Relaxed surfaces of Y10C3Sb4 (I4/mmm)

Miller indices refer to the conventional cell with roughly a = 4.9 Å, c = 35.3 Å. A slab's termination, or an adsorbate's site, needn't be the most stable one. Unless it was free, the lattice is the bulk crystal's, which may come from another functional.

A (001) slab (3 C, 4 Sb and 10 Y atoms), relaxed in r2SCAN:
17
Lattice="4.8384 0 0 0 4.8384 0 0 0 29.9717" pbc="T T F"
Y 0 0 7.749
Sb 2.419 2.419 7.875
C 0 0 10.028
Y 2.419 0 10.174
Y 0 2.419 10.174
Y 0 0 12.563
Sb 2.419 2.419 12.555
C 0 0 14.986
Y 2.419 0 14.986
Y 0 2.419 14.986
Y 0 0 17.408
Sb 2.419 2.419 17.417
Y 2.419 0 19.798
Y 0 2.419 19.798
C 0 0 19.943
Sb 2.419 2.419 22.097
Y 0 0 22.223

A (100) slab (15 C, 20 Sb and 50 Y atoms), relaxed in r2SCAN:
85
Lattice="4.8384 0 0 0 35.0676 0 0 0 24.9767" pbc="T T F"
Y 2.419 0 7.391
Y 0 2.423 7.461
Y 2.419 4.839 7.489
Y 2.419 30.228 7.489
Y 0 32.644 7.461
C 0 0 7.659
C 0 4.988 7.719
Y 2.419 12.677 7.696
Y 2.419 17.534 7.712
Y 2.419 22.39 7.696
C 0 30.079 7.719
Sb 0 15.145 7.842
Sb 0 19.923 7.842
Sb 0 10.512 7.859
Sb 0 24.556 7.859
Y 0 7.344 8.036
Y 0 27.724 8.036
Y 0 0 9.995
Sb 2.419 2.398 10.014
Y 2.419 10.174 10.041
C 2.419 12.626 9.997
C 2.419 17.534 10.002
C 2.419 22.441 9.997
Y 2.419 24.894 10.041
Sb 2.419 32.669 10.014
Y 0 4.684 10.059
Y 0 12.715 10.122
Y 2.419 15.105 10.11
Y 0 17.534 10.137
Y 2.419 19.963 10.11
Y 0 22.353 10.122
Y 0 30.383 10.059
Sb 2.419 6.974 10.151
Sb 2.419 28.093 10.151
C 0 0 12.488
Y 2.419 0 12.488
Y 0 2.389 12.488
Y 2.419 4.718 12.488
C 0 4.859 12.488
Y 0 7.255 12.488
Sb 0 10.467 12.488
Y 2.419 12.679 12.488
Sb 0 15.101 12.488
Y 2.419 17.534 12.488
Sb 0 19.967 12.488
Y 2.419 22.389 12.488
Sb 0 24.6 12.488
Y 0 27.813 12.488
C 0 30.208 12.488
Y 2.419 30.349 12.488
Y 0 32.679 12.488
Sb 2.419 6.974 14.826
Y 0 17.534 14.84
Sb 2.419 28.093 14.826
Y 0 4.684 14.918
Y 2.419 10.174 14.936
Y 0 12.715 14.855
Y 2.419 15.105 14.867
Y 2.419 19.963 14.867
Y 0 22.353 14.855
Y 2.419 24.894 14.936
Y 0 30.383 14.918
Y 0 0 14.982
Sb 2.419 2.398 14.962
C 2.419 12.626 14.98
C 2.419 17.534 14.974
C 2.419 22.441 14.98
Sb 2.419 32.669 14.962
Y 0 7.344 16.94
Y 0 27.724 16.94
Sb 0 10.512 17.117
Sb 0 15.145 17.135
Sb 0 19.923 17.135
Sb 0 24.556 17.117
C 0 0 17.318
C 0 4.988 17.258
Y 2.419 12.677 17.281
Y 2.419 17.534 17.265
Y 2.419 22.39 17.281
C 0 30.079 17.258
Y 0 2.423 17.516
Y 2.419 4.839 17.488
Y 2.419 30.228 17.488
Y 0 32.644 17.516
Y 2.419 0 17.585

A (101) slab (18 C, 24 Sb and 60 Y atoms), relaxed in r2SCAN:
102
Lattice="4.8384 0 0 0 35.3998 0 0 0 29.6789" pbc="T T F"
Y 0 0.685 7.731
Sb 2.419 2.711 8.206
Sb 0 20.595 8.189
Y 2.419 22.875 8.327
Y 0 5.074 8.372
Sb 2.419 7.222 8.808
Sb 0 24.985 8.854
Y 0 12.863 9.235
Y 2.419 30.526 9.273
C 2.419 12.686 9.442
Y 2.419 15.243 9.423
Y 2.419 10.32 9.466
Y 0 17.65 9.534
Y 0 28.025 9.509
C 0 30.419 9.493
Y 0 32.937 9.546
C 0 35.378 9.897
C 2.419 17.577 9.998
Y 2.419 35.334 10.052
Y 2.419 20.005 10.164
Y 0 2.384 10.529
C 2.419 22.553 10.633
C 0 4.856 10.662
Y 0 22.462 10.728
Y 2.419 4.778 10.788
Y 0 7.291 10.983
Y 2.419 24.968 11.077
Sb 0 10.424 11.59
Sb 2.419 28.12 11.641
Y 2.419 12.739 11.811
Y 0 30.405 11.864
Sb 0 14.943 12.086
Sb 2.419 32.659 12.098
Y 2.419 17.233 12.319
Y 0 34.903 12.403
Sb 0 19.709 12.695
Sb 2.419 2.034 12.764
Y 2.419 22.085 13.032
Y 0 4.539 13.114
Sb 2.419 6.662 13.428
Sb 0 24.333 13.413
Y 2.419 9.818 13.749
Y 0 27.523 13.87
C 2.419 12.184 14.17
Y 0 12.292 14.24
C 0 29.899 14.23
Y 2.419 30.03 14.284
Y 2.419 14.629 14.636
Y 0 32.362 14.624
C 2.419 17.021 14.794
Y 2.419 34.74 14.82
Y 0 17.037 14.859
C 0 34.756 14.884
Y 0 1.749 15.043
Y 2.419 19.416 15.055
Y 2.419 4.085 15.439
Y 0 21.747 15.395
C 2.419 21.878 15.449
C 0 4.193 15.509
Y 2.419 24.255 15.808
Y 0 6.559 15.93
Sb 0 9.715 16.25
Sb 2.419 27.444 16.266
Y 2.419 11.838 16.565
Y 0 29.693 16.646
Sb 0 14.343 16.915
Sb 2.419 32.069 16.984
Y 2.419 16.874 17.275
Y 0 34.544 17.36
Sb 2.419 1.434 17.592
Sb 0 19.118 17.58
Y 2.419 21.372 17.815
Y 0 3.638 17.867
Sb 0 23.657 18.038
Sb 2.419 5.954 18.089
Y 0 26.81 18.602
Y 2.419 9.086 18.696
Y 0 11.6 18.891
C 2.419 11.521 19.017
C 0 29.224 19.046
Y 2.419 29.315 18.951
Y 2.419 13.993 19.15
Y 0 31.772 19.515
Y 0 16.444 19.627
C 0 34.2 19.681
C 2.419 16.399 19.782
Y 2.419 18.84 20.133
Y 2.419 34.127 20.144
C 0 3.691 20.237
Y 0 6.058 20.212
C 2.419 21.359 20.186
Y 2.419 23.752 20.17
Y 0 1.134 20.256
Y 2.419 3.514 20.444
Y 0 21.251 20.406
Sb 2.419 26.792 20.825
Sb 0 9.155 20.871
Y 2.419 11.304 21.307
Y 0 28.902 21.352
Sb 0 13.666 21.473
Sb 2.419 31.182 21.49
Y 2.419 15.692 21.947

A (110) slab (9 C, 12 Sb and 30 Y atoms), relaxed in r2SCAN:
51
Lattice="6.8425 0 0 -3.4212 17.5338 0 0 0 25.5637" pbc="T T F"
Y 4.955 0 7.815
Y 4.908 4.708 7.912
Y 1.487 12.826 7.912
Y 0.217 2.384 9.008
Y 3.638 15.149 9.008
C 6.699 0 9.262
C -0.182 4.893 9.306
C 3.24 12.641 9.306
Sb 3.524 2.374 9.504
Sb 3.459 7.068 9.493
Sb 0.037 10.465 9.493
Sb 0.102 15.159 9.504
Y 0.061 7.273 9.619
Y 3.482 10.26 9.619
Y 1.788 0 10.916
Y 1.808 4.731 10.915
Y -1.613 12.803 10.915
Y 5.209 0 11.117
Y 5.188 4.684 11.157
Y 1.767 12.85 11.157
C 3.42 0 12.782
Sb 0.01 2.371 12.782
Y 3.319 2.382 12.782
C 3.366 4.881 12.782
Sb 0.02 6.979 12.782
Y 3.391 7.261 12.782
Y -0.031 10.273 12.782
Sb 3.441 10.554 12.782
C -0.055 12.653 12.782
Y -0.102 15.152 12.782
Sb 3.431 15.163 12.782
Y 5.209 0 14.447
Y 5.188 4.684 14.407
Y 1.767 12.85 14.407
Y 1.788 0 14.648
Y 1.808 4.731 14.649
Y -1.613 12.803 14.649
Y 0.061 7.273 15.944
Y 3.482 10.26 15.944
Sb 3.524 2.374 16.06
Sb 3.459 7.068 16.071
Sb 0.037 10.465 16.071
Sb 0.102 15.159 16.06
C 6.699 0 16.302
C -0.182 4.893 16.258
C 3.24 12.641 16.258
Y 0.217 2.384 16.555
Y 3.638 15.149 16.555
Y 4.955 0 17.749
Y 4.908 4.708 17.652
Y 1.487 12.826 17.652

A (101) slab (9 C, 12 Sb and 30 Y atoms), relaxed in r2SCAN with the first 19 atoms held:
51
Lattice="4.8384 0 0 -2.4192 17.6999 0 0 0 29.2474" pbc="T T F"
Sb 2.419 5.983 12.011
Y 2.419 9.11 12.443
C 2.419 11.494 12.772
Y 0 11.605 12.787
Y 2.419 13.97 13.114
Y 0 16.377 13.446
C 2.419 16.377 13.446
Y 0 1.084 13.778
Y 2.419 3.45 14.104
C 0 3.561 14.119
Y 0 5.944 14.448
Sb 0 9.072 14.88
Y 2.419 11.274 15.184
Sb 0 13.653 15.512
Y 2.419 16.047 15.842
Sb 2.419 0.74 16.172
Y 0 3.12 16.501
Sb 2.419 5.322 16.804
Y 2.419 8.449 17.236
Y 0 12.133 7.838
Y 2.419 9.584 8.12
C 2.419 11.925 8.058
Y 2.419 14.607 8.166
Y 0 17.051 8.374
C 2.419 16.979 8.658
Y 0 1.765 8.826
Y 2.419 4.241 9.028
C 0 4.231 9.356
Y 0 6.584 9.789
Sb 0 9.74 10.238
Y 2.419 12.012 10.413
Sb 0 14.296 10.674
Y 2.419 16.705 10.991
Sb 2.419 1.4 11.347
Y 0 3.738 11.659
Y 0 10.96 17.536
C 2.419 10.857 17.641
Y 2.419 13.314 17.881
Y 0 15.704 18.183
C 2.419 15.7 18.303
Y 0 0.411 18.548
Y 2.419 2.803 18.876
C 0 2.844 18.971
Y 0 5.319 19.398
Sb 0 8.483 19.446
Y 2.419 10.567 19.933
Sb 0 13.041 20.124
Y 2.419 15.384 20.586
Sb 2.419 0.026 20.755
Y 0 2.482 21.28
Sb 2.419 4.553 21.4

A (103) slab (9 C, 12 Sb and 30 Y atoms), relaxed in r2SCAN with the first 24 atoms held:
51
Lattice="4.8384 0 0 -2.4192 18.9765 0 0 0 29.8522" pbc="T T F"
Y 2.419 4.797 12.121
Y 0 17.877 12.298
C 2.419 17.98 12.341
Y 2.419 12.5 12.691
C 2.419 7.02 13.041
Y 0 7.123 13.083
Y 0 1.227 13.261
Sb 0 14.732 13.615
Y 2.419 9.33 13.997
Sb 0 4.144 14.468
Y 2.419 16.952 14.533
Y 0 11.575 14.926
C 2.419 11.575 14.926
Y 2.419 6.198 15.319
Sb 2.419 0.029 15.384
Y 2.419 13.82 15.855
Sb 0 8.417 16.237
Y 2.419 2.946 16.591
Y 0 16.026 16.769
C 2.419 16.129 16.811
Y 2.419 10.65 17.161
C 2.419 5.17 17.511
Y 0 5.273 17.554
Y 2.419 18.353 17.732
Y 2.419 6.602 7.977
Y 0 8.947 8.393
Y 2.419 14.654 8.376
C 2.419 8.789 8.617
Sb 0 16.534 9.332
Y 2.419 11.188 9.435
Sb 0 6 10.046
Y 2.419 18.814 10.144
C 2.419 13.471 10.317
Y 0 13.405 10.466
Y 2.419 8.096 10.886
Sb 2.419 1.772 11.102
Y 2.419 15.655 11.476
Sb 0 10.283 11.738
Sb 0 12.892 18.08
Y 2.419 7.5 18.641
Sb 0 2.375 18.722
Y 2.419 15.034 18.955
C 2.419 9.8 19.367
Y 2.419 4.286 19.724
Y 0 9.64 19.791
Sb 0 17.138 19.799
Sb 0 6.47 20.431
Y 2.419 11.935 20.434
C 2.419 14.371 21.232
Y 0 14.149 21.399
Y 2.419 16.527 21.876

A (112) slab (12 C, 16 Sb and 40 Y atoms), relaxed in r2SCAN with the first 26 atoms held:
68
Lattice="6.8425 0 0 0 17.8645 0 0 0 28.7316" pbc="T T F"
Y 1.711 16.226 11.931
Y 5.132 16.226 11.931
Y 3.421 8.699 12.205
Sb 0 8.988 12.261
C 3.421 11.061 12.666
Y 1.711 3.091 12.853
Y 5.132 3.091 12.853
Sb 0 13.527 13.147
Y 3.421 13.514 13.144
C 3.421 15.899 13.61
Sb 0 0.406 14.072
Y 3.421 0.419 14.075
Y 1.711 10.842 14.366
Y 5.132 10.842 14.366
C 3.421 2.873 14.554
Sb 0 4.945 14.958
Y 3.421 5.234 15.014
Y 1.711 15.571 15.289
Y 5.132 15.571 15.289
Y 0 8.044 15.563
Sb 3.421 8.333 15.619
C 0 10.405 16.023
Y 1.711 2.436 16.211
Y 5.132 2.436 16.211
Y 0 12.859 16.502
Sb 3.421 12.872 16.505
Y 4.953 12.167 7.931
C 3.662 4.396 8.33
Sb 0.18 6.241 8.498
Y 1.555 17.233 8.508
Y 5.146 16.724 8.552
Y 3.676 6.503 8.698
Y 5.487 3.453 8.927
Sb 3.532 9.641 9.033
Y 0.062 9.276 9.109
C 6.702 11.709 9.257
Y 1.925 3.611 9.381
Y 0.223 14.156 9.588
Sb 3.533 14.201 9.894
C 0.028 16.536 10.151
Sb 3.439 1.001 10.754
Y 6.809 1.042 10.829
Y 1.873 11.564 10.835
Y 5.253 11.524 11.143
C 6.84 3.461 11.175
Y 6.839 5.814 11.563
Sb 3.383 5.585 11.797
C 0.016 15.236 16.976
Y 0.004 17.623 17.396
Sb 3.43 17.659 17.531
Y 1.82 10.313 17.631
Y 5.249 10.231 17.909
C 0.002 2.191 17.962
Y 0.05 4.663 18.184
Sb 3.425 4.289 18.312
Y 3.512 7.478 18.683
Y 1.727 14.848 18.726
Sb 0.043 7.695 18.814
Y 5.232 14.828 18.764
C 3.269 9.739 19.432
Y 1.667 1.793 19.62
Y 5.212 1.805 19.635
Sb 0.113 12.195 19.734
C 3.46 14.59 20.223
Y 3.54 12.238 20.261
Sb 0.023 17.058 20.574
Y 1.51 9.548 20.808
Y 3.46 16.635 21.052

A (211) slab (15 C, 20 Sb and 50 Y atoms), relaxed in r2SCAN with the first 31 atoms held:
85
Lattice="10.8189 0 0 3.2457 17.5672 0 0 0 25.9504" pbc="T T F"
C 2.164 0.267 11.038
Y 7.573 0.267 11.038
Y 5.409 15.409 11.188
C 5.409 12.914 11.342
Y 10.819 13.025 11.335
Y 5.409 10.512 11.49
Sb 5.409 7.361 11.685
Y 10.819 5.142 11.821
Sb 5.409 2.745 11.969
Y 10.819 0.333 12.118
Sb 8.655 15.489 12.267
Y 3.246 13.091 12.415
Sb 8.655 10.873 12.552
Y 8.655 7.722 12.746
Y 3.246 5.209 12.901
C 8.655 5.32 12.894
Y 8.655 2.825 13.048
Y 3.246 0.4 13.198
C 8.655 0.4 13.198
Y 11.901 15.542 13.348
C 11.901 13.047 13.502
Y 6.491 13.158 13.495
Y 11.901 10.645 13.65
Sb 11.901 7.494 13.844
Y 6.491 5.275 13.981
Sb 1.082 2.878 14.129
Y 6.491 0.466 14.278
Sb 4.328 15.622 14.427
Y 9.737 13.225 14.575
Sb 4.328 11.006 14.711
Y 4.328 7.855 14.906
Y 11.873 17.182 7.817
Sb 3.213 2.587 7.954
Y 11.843 13.099 8.13
Sb 6.372 15.276 8.228
Y 6.565 2.628 8.347
Sb 6.611 10.466 8.569
Y 9.465 15.284 8.638
Y 1.005 4.835 8.677
C 6.482 5.031 8.731
Y 6.755 7.337 8.698
C 6.666 0.149 8.85
Y 1.209 0.228 8.84
Y 4.497 12.802 9.099
C 9.87 12.836 9.182
Y 9.655 10.434 9.5
Y 4.357 4.994 9.6
Sb 9.819 7.252 9.654
Y 4.352 0.299 9.795
Sb 9.82 2.547 9.873
Y 7.573 12.947 10.111
Sb 13.02 15.325 10.191
Sb 2.155 10.814 10.35
Y 7.731 4.897 10.643
C 2.125 5.186 10.681
Y 2.132 7.618 10.681
Y 2.173 2.696 11.005
Y 9.738 5.25 15.045
C 4.345 5.432 15.143
Y 4.316 2.959 15.216
C 4.389 0.545 15.532
Y 9.557 0.488 15.511
Y 7.537 15.682 15.519
Y 7.56 10.741 15.723
Y 12.828 13.426 15.746
C 7.624 13.193 15.756
Sb 7.607 7.564 15.976
Sb 7.537 3.075 16.268
Y 2.135 5.308 16.34
Y 2.115 0.557 16.541
Sb 10.715 15.744 16.503
Sb 10.766 11.077 16.707
Y 10.946 7.933 16.84
Y 5.37 13.413 16.809
C 10.685 5.504 17.196
Y 5.314 5.621 17.263
C 10.821 0.561 17.433
Y 5.664 0.662 17.419
Y 10.626 2.889 17.636
Y 3.04 11.016 17.7
C 3.26 13.332 17.679
Y 8.833 13.363 17.689
Sb 3.134 7.837 17.849
Y 3.033 15.813 17.921
Y 8.752 5.604 18.279

A (112) slab (12 C, 16 Sb and 40 Y atoms), relaxed in r2SCAN with the first 26 atoms held:
68
Lattice="6.8425 0 0 0 17.8645 0 0 0 28.4407" pbc="T T F"
Y 1.711 16.226 11.931
Y 5.132 16.226 11.931
Y 3.421 8.699 12.205
Sb 0 8.988 12.261
C 3.421 11.061 12.666
Y 1.711 3.091 12.853
Y 5.132 3.091 12.853
Sb 0 13.527 13.147
Y 3.421 13.514 13.144
C 3.421 15.899 13.61
Sb 0 0.406 14.072
Y 3.421 0.419 14.075
Y 1.711 10.842 14.366
Y 5.132 10.842 14.366
C 3.421 2.873 14.554
Sb 0 4.945 14.958
Y 3.421 5.234 15.014
Y 1.711 15.571 15.289
Y 5.132 15.571 15.289
Y 0 8.044 15.563
Sb 3.421 8.333 15.619
C 0 10.405 16.023
Y 1.711 2.436 16.211
Y 5.132 2.436 16.211
Y 0 12.859 16.502
Sb 3.421 12.872 16.505
Y 1.625 12.144 7.636
Y 5.218 12.144 7.636
C 3.421 4.429 8.308
Sb 0 6.218 8.49
Y 1.635 16.881 8.536
Y 5.208 16.881 8.536
Y 3.421 6.528 8.683
Sb 3.421 9.742 8.909
Y 0 9.224 9.058
Y 1.651 3.539 9.157
Y 5.192 3.539 9.157
C 0 11.745 9.267
Sb 3.421 14.198 9.741
Y 0 14.149 9.875
C 0 16.556 10.178
Sb 3.421 1.006 10.694
Y 0 1.038 10.816
Y 1.715 11.509 11.013
Y 5.127 11.509 11.013
C 0 3.461 11.192
Y 0 5.82 11.573
Sb 3.421 5.575 11.779
C 0 15.252 16.963
Y 0 17.616 17.405
Sb 3.421 17.651 17.545
Y 1.655 10.236 17.887
Y 5.187 10.236 17.887
C 0 2.183 17.966
Y 0 4.69 18.175
Sb 3.421 4.302 18.326
Sb 0 7.679 18.742
Y 1.667 14.81 18.756
Y 5.176 14.81 18.756
Y 3.421 7.611 18.931
C 3.421 9.869 19.294
Y 1.651 1.797 19.626
Y 5.192 1.797 19.626
Sb 0 12.27 19.679
C 3.421 14.522 20.227
Y 3.421 12.101 20.286
Sb 0 17.05 20.579
Y 3.421 16.589 21.036

A (111) slab (18 C, 24 Sb and 60 Y atoms), relaxed in r2SCAN:
102
Lattice="6.8425 0 0 -3.4212 35.2341 0 0 0 25.2373" pbc="T T F"
Y 0 28.142 7.675
Y 0 32.753 7.708
Y 1.63 12.377 7.81
Y 5.212 12.377 7.81
Sb 3.421 28.018 7.897
C 0 30.315 8.044
Y 3.421 2.07 8.181
Y -1.649 17.284 8.194
Y 1.649 17.284 8.194
Sb 3.421 32.677 8.424
C 0 34.965 8.526
Y -1.626 22.247 8.823
Y 1.626 22.247 8.823
Sb 0 1.996 8.89
C 3.421 4.405 9
Y 3.421 6.678 9.122
Sb 0 6.644 9.317
Sb 3.421 10.057 9.352
C 0 12.196 9.484
Y -1.791 30.224 9.477
Y 1.791 30.224 9.477
Y 0 9.677 9.57
Sb 3.421 14.687 9.653
Y 0 14.669 9.781
C 0 17.124 9.858
Y -1.742 34.808 10.016
Y 1.742 34.808 10.016
Sb 3.421 19.547 10.137
Y 0 19.556 10.267
Y 1.655 4.161 10.431
Y 5.188 4.161 10.431
C 0 22.028 10.494
Sb 3.421 24.105 10.814
Y 3.421 27.366 10.923
Y 0 24.474 10.982
Sb 0 27.667 11.051
Y 1.719 12.142 11.247
Y 5.123 12.142 11.247
C 3.421 29.767 11.338
Y 1.719 16.941 11.632
Y 5.124 16.941 11.632
Sb 0 32.237 11.672
Y 3.421 32.218 11.721
C 3.421 34.602 11.924
Sb 3.421 1.725 12.145
Y 0 1.734 12.201
Y -1.72 21.728 12.236
Y 1.72 21.728 12.236
C 0 4.229 12.327
Sb 3.421 6.288 12.45
Y 0 6.606 12.5
Y 3.421 9.516 12.737
Sb 0 9.834 12.787
C 3.421 11.894 12.91
Y 3.421 14.388 13.037
Y -1.72 29.628 13.001
Y 1.72 29.628 13.001
Sb 0 14.397 13.092
C 3.421 16.754 13.313
Y 3.421 19.139 13.517
Sb 0 19.119 13.565
Y -1.719 34.415 13.606
Y 1.719 34.415 13.606
C 3.421 21.59 13.899
Y 1.702 3.98 13.99
Y 5.14 3.98 13.99
Sb 0 23.689 14.186
Y 3.421 23.99 14.314
Y 0 26.882 14.255
Sb 3.421 27.251 14.423
C 0 29.328 14.743
Y 1.766 11.961 14.807
Y 5.076 11.961 14.807
Y 0 31.8 14.97
Sb 3.421 31.81 15.1
Y 1.742 16.548 15.222
Y 5.1 16.548 15.222
C 0 34.232 15.38
Y 3.421 1.453 15.456
Sb 0 1.435 15.585
Y 3.421 6.445 15.668
C 3.421 3.926 15.753
Y -1.791 21.133 15.76
Y 1.791 21.133 15.76
Sb 0 6.065 15.885
Sb 3.421 9.479 15.921
Y 0 9.445 16.115
C 0 11.718 16.237
Sb 3.421 14.126 16.347
Y -1.626 29.11 16.414
Y 1.626 29.11 16.414
C 0 16.391 16.711
Sb 3.421 18.68 16.813
Y -1.649 34.072 17.043
Y 1.649 34.072 17.043
Y 0 14.052 17.057
C 0 21.041 17.193
Sb 3.421 23.338 17.34
Y 1.791 3.745 17.427
Y 5.052 3.745 17.427
Y 0 18.603 17.529
Y 0 23.214 17.562

A (110) slab (9 C, 12 Sb and 30 Y atoms), relaxed in r2SCAN with the first 17 atoms held:
51
Lattice="6.8425 0 0 -3.4212 17.5338 0 0 0 23.8531" pbc="T T F"
Y 1.711 0 11.071
Y 5.132 0 11.071
Y 1.711 4.818 11.071
Y 5.132 4.818 11.071
Y -1.711 12.716 11.071
Y 1.711 12.716 11.071
C 3.421 0 12.782
Sb 0 2.416 12.782
Y 3.421 2.43 12.782
C 3.421 4.929 12.782
Sb 0 7.041 12.782
Y 3.421 7.336 12.782
Y 0 10.198 12.782
Sb 3.421 10.493 12.782
C 0 12.604 12.782
Y 0 15.104 12.782
Sb 3.421 15.118 12.782
Y 1.652 0 7.608
Y 5.191 0 7.608
Y 1.63 4.815 7.62
Y 5.213 4.815 7.62
Y -1.791 12.719 7.62
Y 1.791 12.719 7.62
C 0 0 9.287
Sb 3.421 2.414 9.318
C 0 4.905 9.318
Sb 3.421 6.992 9.338
Sb 0 10.542 9.338
C 3.421 12.629 9.318
Sb 0 15.12 9.318
Y 0 2.433 9.444
Y 3.421 15.101 9.444
Y 0 7.384 9.547
Y 3.421 10.149 9.547
Y 1.757 0 14.691
Y 5.086 0 14.691
Y 1.778 4.752 14.676
Y 5.065 4.752 14.676
Y -1.643 12.781 14.676
Y 1.643 12.781 14.676
Sb 3.421 7.185 15.944
Sb 0 10.349 15.944
Sb 3.421 2.382 16.014
Sb 0 15.152 16.014
C 0 4.828 16.091
Y 0 7.164 16.134
Y 3.421 10.37 16.134
C 3.421 12.705 16.091
C 0 0 16.154
Y 0 2.381 16.605
Y 3.421 15.152 16.605

A (112) slab (12 C, 16 Sb and 40 Y atoms), relaxed in r2SCAN:
68
Lattice="6.8425 0 0 0 17.8645 0 0 0 28.7316" pbc="T T F"
Y 4.895 0.438 7.981
Y 0.024 10.928 8.024
Sb 3.491 10.856 8.185
C 0.046 13.089 8.517
Y 0.079 15.504 8.51
Y 1.416 5.662 8.555
Y 5.012 4.917 8.709
Sb 3.567 15.583 8.987
C 6.705 0.021 9.265
Y 0.269 2.421 9.531
Y 1.905 12.956 9.841
Sb 3.558 2.378 9.987
Y 5.158 12.924 10.004
C 0.006 4.848 10.205
Y 1.942 17.612 10.714
Sb 3.458 6.851 10.795
Y 6.633 7.211 11.031
Y 3.39 10.031 11.148
Y 5.34 17.492 11.196
Sb 6.829 10.33 11.301
Y 1.812 4.406 11.832
C 3.427 12.416 11.75
Y 5.236 4.28 12.028
Sb 0.016 14.824 12.153
Y 3.408 14.835 12.283
C 3.396 17.222 12.689
Sb 0.005 1.738 13.135
Y 3.373 1.717 13.236
Y 1.612 12.164 13.302
Y 5.043 12.095 13.472
C 3.415 4.159 13.669
Sb 6.822 6.247 14.05
Y 3.472 6.537 14.044
Y 1.452 16.924 14.129
Y 4.873 16.839 14.603
Y 0.051 9.362 14.688
Sb 3.401 9.652 14.682
C 6.836 11.74 15.062
Y 1.622 3.804 15.259
Y 5.034 3.735 15.43
Y 6.794 14.182 15.495
Sb 3.427 14.161 15.596
C 6.818 16.541 16.043
Y 6.829 1.064 16.448
Sb 3.437 1.075 16.579
Y 1.815 11.619 16.703
Y 5.233 11.493 16.9
C 0.005 3.483 16.981
Sb 3.408 5.569 17.431
Y 1.918 16.271 17.536
Y 6.811 5.868 17.583
Y 3.212 8.688 17.7
Sb 0.036 9.047 17.936
Y 5.363 16.151 18.018
C 3.427 11.051 18.527
Y 1.737 2.975 18.727
Sb 0.136 13.521 18.745
Y 5.326 2.942 18.89
Y 3.691 13.478 19.2
C 3.284 15.878 19.467
Sb 0.145 0.316 19.744
Y 1.591 10.982 20.023
Y 3.501 0.394 20.221
C 3.467 2.81 20.215
Y 4.837 10.236 20.177
Sb 0.069 5.043 20.547
Y 3.445 4.97 20.707
Y 1.474 15.461 20.751
